Relaxed structures: P63mc BeO(10-10) on Pnnm FeAs2(101)

6 cells of BeO(10-10) on 2 of FeAs2(101), with [0001] along [1-1-1]; the film is strained by +4.5% and −3.5% in the plane and −0.5% along its normal. The learned potential PET-MAD placed the film on the substrate, for up to three pairs of terminations. DFT then relaxed up to 6 Å on each side of the interface, with the rest of the substrate held and the rest of the film rigid, and the same atoms of each slab alone.

The interface (72 As, 84 Be, 36 Fe and 84 O atoms), relaxed in r2SCAN+rVV10:
276
Lattice="5.9521 5.9724 0 -5.9521 5.9724 0 0 0 50.4" pbc="T T F"
As 0.867 1.219 6.507
As -3.843 4.206 6.501
As 2.109 4.206 6.501
As 0.867 7.192 6.507
Fe 0.061 5.087 6.929
Fe -3.034 8.074 6.932
Fe 2.918 8.074 6.932
Fe 0.061 11.059 6.929
As -0.834 2.955 7.078
As -2.14 5.944 7.078
As 3.812 5.944 7.078
As -0.834 8.928 7.078
As 2.159 2.828 8.945
As -5.133 5.809 8.945
As 0.819 5.809 8.945
As 2.159 8.8 8.945
Fe -0.011 3.637 9.38
Fe -2.964 6.624 9.378
Fe 2.988 6.624 9.378
Fe -0.011 9.609 9.38
As -0.828 1.507 9.783
As -2.146 4.496 9.783
As 3.806 4.496 9.783
As -0.828 7.479 9.783
As 0.818 4.431 11.42
As -3.794 7.417 11.42
As 2.158 7.417 11.42
As 0.818 10.403 11.42
Fe 0 2.266 11.869
Fe -2.976 5.252 11.869
Fe 2.976 5.252 11.869
Fe 0 8.238 11.869
As -2.158 3.087 12.317
As -0.818 6.073 12.317
As 5.134 6.073 12.317
As -2.158 9.059 12.317
As 0.818 3.058 13.933
As -3.794 6.044 13.933
As 2.158 6.044 13.933
As 0.818 9.03 13.933
Fe 0 0.893 14.382
Fe -2.976 3.879 14.382
Fe 2.976 3.879 14.382
Fe 0 6.865 14.382
As -0.818 4.7 14.83
As -2.158 7.686 14.83
As 3.794 7.686 14.83
As -0.818 10.672 14.83
As 0.818 1.685 16.446
As -3.794 4.671 16.446
As 2.158 4.671 16.446
As 0.818 7.657 16.446
Fe 0 5.492 16.895
Fe -2.976 8.478 16.895
Fe 2.976 8.478 16.895
Fe 0 11.464 16.895
As -0.818 3.327 17.343
As -2.158 6.313 17.343
As 3.794 6.313 17.343
As -0.818 9.299 17.343
As 2.158 3.298 18.959
As -5.134 6.284 18.959
As 0.818 6.284 18.959
As 2.158 9.27 18.959
Fe 0 4.119 19.407
Fe -2.976 7.105 19.407
Fe 2.976 7.105 19.407
Fe 0 10.091 19.407
As -0.818 1.954 19.856
As -2.158 4.94 19.856
As 3.794 4.94 19.856
As -0.818 7.926 19.856
As 0.818 4.911 21.472
As -3.794 7.897 21.472
As 2.158 7.897 21.472
As 0.818 10.884 21.472
Fe 0 2.746 21.92
Fe -2.976 5.732 21.92
Fe 2.976 5.732 21.92
Fe 0 8.718 21.92
As -2.158 3.567 22.369
As -0.818 6.553 22.369
As 5.134 6.553 22.369
As -2.158 9.539 22.369
As 0.808 3.523 23.999
As -3.807 6.514 23.988
As 2.137 6.518 23.973
As 0.826 9.488 23.998
Fe 0.015 1.379 24.411
Fe 2.954 4.37 24.435
Fe 0.008 7.353 24.449
Fe -2.988 4.378 24.475
As -2.151 2.197 24.82
As 5.136 5.154 24.812
As -2.161 8.164 24.843
As -0.821 5.175 24.904
As 0.811 2.082 26.598
As -3.846 5.031 26.637
As 2.105 5.065 26.552
As 0.823 8.071 26.651
Fe 5.88 5.904 26.795
Fe -2.962 8.931 26.842
Fe -0.042 5.939 26.937
Fe 3.027 8.895 26.872
As 3.844 6.765 27.077
As -0.845 3.759 27.315
As -2.086 6.858 27.283
As -0.825 9.743 27.358
O 2.231 3.656 29.541
O 0.25 5.696 29.518
Be -1.665 3.734 29.601
O 5.189 6.659 29.639
O -1.762 7.63 29.592
O 3.168 8.638 29.597
Be -0.689 8.782 29.616
Be 1.298 6.767 29.742
O 1.218 10.652 29.672
Be 0.297 1.751 29.772
Be 3.278 4.728 29.775
Be -3.67 5.72 29.796
Be 0.872 4.313 30.174
O -2.244 5.142 30.249
Be -1.098 6.296 30.231
Be -3.102 8.298 30.236
Be 1.85 9.3 30.245
O -0.271 3.159 30.287
O 2.694 6.147 30.254
O -4.242 7.149 30.266
Be 3.84 7.315 30.253
O 0.693 8.152 30.258
O -1.291 10.138 30.331
Be -0.127 11.281 30.271
O 1.206 4.657 31.846
Be -0.64 2.817 31.877
Be -2.608 4.781 31.867
Be 2.336 5.798 31.883
O -0.775 6.637 31.86
Be -4.605 6.789 31.894
O 4.174 7.644 31.881
Be 0.346 7.797 31.864
O -2.769 8.63 31.871
O 2.199 9.623 31.89
Be -1.627 9.769 31.894
O 0.209 11.629 31.904
O 0.708 2.168 32.602
Be 1.851 3.319 32.605
O -1.272 4.158 32.602
O 3.675 5.154 32.606
Be -0.124 5.305 32.604
O -3.254 6.142 32.592
Be 4.826 6.305 32.618
O 1.692 7.142 32.593
Be -2.112 7.294 32.606
Be 2.843 8.293 32.614
O -0.284 9.132 32.607
Be 0.866 10.285 32.616
Be 0.359 1.818 34.167
O 2.195 3.656 34.185
Be -1.625 3.809 34.167
Be 3.335 4.804 34.167
O 0.211 5.647 34.185
Be -3.609 5.799 34.167
O 5.171 6.642 34.185
Be 1.351 6.795 34.167
O -1.773 7.638 34.185
O 3.187 8.633 34.185
Be -0.633 8.786 34.167
O 1.203 10.624 34.185
O -0.285 3.159 34.919
Be 0.855 4.307 34.937
O -2.269 5.149 34.919
O 2.691 6.145 34.919
Be -1.129 6.297 34.937
O -4.253 7.14 34.919
Be 3.831 7.293 34.937
O 0.707 8.136 34.919
Be -3.113 8.288 34.937
Be 1.847 9.284 34.937
O -1.277 10.126 34.919
Be -0.137 11.274 34.937
Be -0.633 2.813 36.484
O 1.203 4.651 36.503
Be -2.617 4.804 36.484
Be 2.343 5.799 36.484
O -0.781 6.642 36.503
Be -4.601 6.795 36.484
O 4.179 7.638 36.503
Be 0.359 7.79 36.484
O -2.765 8.633 36.503
O 2.195 9.628 36.503
Be -1.625 9.781 36.484
O 0.211 11.619 36.503
O 0.707 2.163 37.236
O -1.277 4.154 37.236
O 3.683 5.149 37.236
O -3.261 6.145 37.236
O 1.699 7.14 37.236
O -0.285 9.131 37.236
Be 1.847 3.311 37.254
Be -0.137 5.302 37.254
Be 4.823 6.297 37.254
Be -2.121 7.293 37.254
Be 2.839 8.288 37.254
Be 0.855 10.279 37.254
Be 0.359 1.818 38.801
O 2.195 3.656 38.82
Be -1.625 3.809 38.801
Be 3.335 4.804 38.801
O 0.211 5.647 38.82
Be -3.609 5.799 38.801
O 5.171 6.642 38.82
Be 1.351 6.795 38.801
O -1.773 7.638 38.82
O 3.187 8.633 38.82
Be -0.633 8.786 38.801
O 1.203 10.624 38.82
O -0.285 3.159 39.553
Be 0.855 4.307 39.571
O -2.269 5.149 39.553
O 2.691 6.145 39.553
Be -1.129 6.297 39.571
O -4.253 7.14 39.553
Be 3.831 7.293 39.571
O 0.707 8.136 39.553
Be -3.113 8.288 39.571
Be 1.847 9.284 39.571
O -1.277 10.126 39.553
Be -0.137 11.274 39.571
Be -0.623 2.82 41.126
O 1.206 4.655 41.136
Be -2.607 4.811 41.126
Be 2.353 5.806 41.126
O -0.777 6.646 41.136
Be -4.591 6.801 41.126
O 4.183 7.641 41.136
Be 0.369 7.797 41.126
O -2.762 8.637 41.136
O 2.199 9.632 41.136
Be -1.615 9.788 41.126
O 0.215 11.623 41.136
Be 1.843 3.305 41.839
Be -0.141 5.296 41.839
Be 4.819 6.291 41.839
Be -2.125 7.286 41.839
Be 2.835 8.282 41.839
Be 0.851 10.273 41.839
O 0.712 2.167 41.854
O -1.272 4.158 41.854
O 3.688 5.154 41.854
O -3.256 6.149 41.854
O 1.704 7.144 41.854
O -0.28 9.135 41.854
Be 0.376 1.831 43.518
O 2.201 3.661 43.461
Be -1.608 3.822 43.518
Be 3.352 4.817 43.518
O 0.217 5.652 43.461
Be -3.592 5.812 43.518
O 5.177 6.647 43.461
Be 1.368 6.808 43.518
O -1.767 7.642 43.461
O 3.193 8.638 43.461
Be -0.616 8.799 43.518
O 1.209 10.629 43.461
Be 0.777 4.224 43.92
Be -1.207 6.215 43.92
Be 3.753 7.211 43.92
Be -3.191 8.206 43.92
Be 1.769 9.201 43.92
Be -0.215 11.192 43.92
O -0.268 3.174 44.135
O -2.252 5.165 44.135
O 2.709 6.16 44.135
O -4.236 7.156 44.135
O 0.725 8.151 44.135
O -1.26 10.142 44.135

The strained slab of P63mc BeO(10-10) alone (84 Be and 84 O atoms), relaxed in r2SCAN+rVV10:
168
Lattice="5.9521 5.9724 0 -5.9521 5.9724 0 0 0 28" pbc="T T F"
O 1.988 3.633 6.726
O 0.004 5.624 6.726
O 4.965 6.619 6.726
O -1.98 7.614 6.726
O 2.98 8.61 6.726
O 0.996 10.601 6.726
Be 0.057 1.695 6.934
Be -1.927 3.686 6.934
Be 3.033 4.681 6.934
Be -3.911 5.677 6.934
Be 1.049 6.672 6.934
Be -0.935 8.663 6.934
Be 0.648 4.279 7.335
Be -1.336 6.27 7.335
Be 3.624 7.266 7.335
Be -3.321 8.261 7.335
Be 1.64 9.256 7.335
Be -0.344 11.247 7.335
O -0.503 3.123 7.396
O -2.487 5.113 7.396
O 2.473 6.109 7.396
O -4.471 7.104 7.396
O 0.489 8.1 7.396
O -1.495 10.09 7.396
Be -0.856 2.769 9.022
O 0.986 4.618 9.011
Be -2.841 4.76 9.022
Be 2.12 5.756 9.022
O -0.998 6.608 9.011
Be -4.825 6.751 9.022
O 3.962 7.604 9.011
Be 0.135 7.746 9.022
O -2.982 8.599 9.011
O 1.978 9.595 9.011
Be -1.849 9.737 9.022
O -0.006 11.585 9.011
O 0.489 2.128 9.729
Be 1.638 3.282 9.737
O -1.495 4.119 9.729
O 3.466 5.115 9.729
Be -0.346 5.272 9.737
O -3.479 6.11 9.729
Be 4.614 6.268 9.737
O 1.481 7.105 9.729
Be -2.33 7.263 9.737
Be 2.63 8.259 9.737
O -0.503 9.096 9.729
Be 0.646 10.25 9.737
Be 0.14 1.781 11.297
O 1.976 3.619 11.316
Be -1.844 3.772 11.297
Be 3.117 4.768 11.297
O -0.008 5.61 11.316
Be -3.828 5.763 11.297
O 4.952 6.606 11.316
Be 1.133 6.758 11.297
O -1.992 7.601 11.316
O 2.968 8.597 11.316
Be -0.852 8.749 11.297
O 0.984 10.587 11.316
O -0.503 3.122 12.049
O -2.487 5.113 12.049
O 2.473 6.108 12.049
O -4.471 7.104 12.049
O 0.489 8.099 12.049
O -1.495 10.09 12.049
Be 0.636 4.27 12.067
Be -1.348 6.261 12.067
Be 3.612 7.256 12.067
Be -3.332 8.252 12.067
Be 1.628 9.247 12.067
Be -0.356 11.238 12.067
Be -0.852 2.777 13.614
O 0.984 4.615 13.633
Be -2.836 4.768 13.614
Be 2.124 5.763 13.614
O -1 6.606 13.633
Be -4.82 6.758 13.614
O 3.96 7.601 13.633
Be 0.14 7.754 13.614
O -2.984 8.597 13.633
O 1.976 9.592 13.633
Be -1.844 9.745 13.614
O -0.008 11.583 13.633
O 0.489 2.127 14.366
Be 1.628 3.275 14.384
O -1.495 4.118 14.366
O 3.465 5.113 14.366
Be -0.356 5.266 14.384
O -3.479 6.108 14.366
Be 4.604 6.261 14.384
O 1.481 7.104 14.366
Be -2.34 7.256 14.384
Be 2.62 8.252 14.384
O -0.503 9.095 14.366
Be 0.636 10.243 14.384
Be 0.14 1.781 15.931
O 1.976 3.619 15.95
Be -1.844 3.772 15.931
Be 3.117 4.768 15.931
O -0.008 5.61 15.95
Be -3.828 5.763 15.931
O 4.952 6.606 15.95
Be 1.133 6.758 15.931
O -1.992 7.601 15.95
O 2.968 8.597 15.95
Be -0.852 8.749 15.931
O 0.984 10.587 15.95
O -0.503 3.122 16.683
Be 0.636 4.27 16.701
O -2.487 5.113 16.683
O 2.473 6.108 16.683
Be -1.348 6.261 16.701
O -4.471 7.104 16.683
Be 3.612 7.256 16.701
O 0.489 8.099 16.683
Be -3.332 8.252 16.701
Be 1.628 9.247 16.701
O -1.495 10.09 16.683
Be -0.356 11.238 16.701
Be -0.842 2.784 18.256
O 0.988 4.619 18.266
Be -2.826 4.774 18.256
Be 2.134 5.77 18.256
O -0.996 6.61 18.266
Be -4.81 6.765 18.256
O 3.964 7.605 18.266
Be 0.15 7.76 18.256
O -2.98 8.601 18.266
O 1.98 9.596 18.266
Be -1.834 9.751 18.256
O -0.004 11.587 18.266
O 0.493 2.131 18.984
Be 1.625 3.268 18.969
O -1.491 4.122 18.984
O 3.469 5.117 18.984
Be -0.359 5.259 18.969
O -3.475 6.113 18.984
Be 4.601 6.255 18.969
O 1.485 7.108 18.984
Be -2.343 7.25 18.969
Be 2.617 8.245 18.969
O -0.499 9.099 18.984
Be 0.633 10.236 18.969
Be 0.157 1.795 20.648
O 1.982 3.624 20.591
Be -1.827 3.785 20.648
Be 3.134 4.781 20.648
O -0.002 5.615 20.591
Be -3.811 5.776 20.648
O 4.958 6.611 20.591
Be 1.149 6.771 20.648
O -1.986 7.606 20.591
O 2.974 8.601 20.591
Be -0.835 8.762 20.648
O 0.99 10.592 20.591
Be 0.559 4.188 21.05
Be -1.425 6.179 21.05
Be 3.535 7.174 21.05
Be -3.409 8.17 21.05
Be 1.551 9.165 21.05
Be -0.433 11.156 21.05
O -0.486 3.138 21.265
O -2.47 5.129 21.265
O 2.49 6.124 21.265
O -4.454 7.119 21.265
O 0.506 8.115 21.265
O -1.478 10.106 21.265
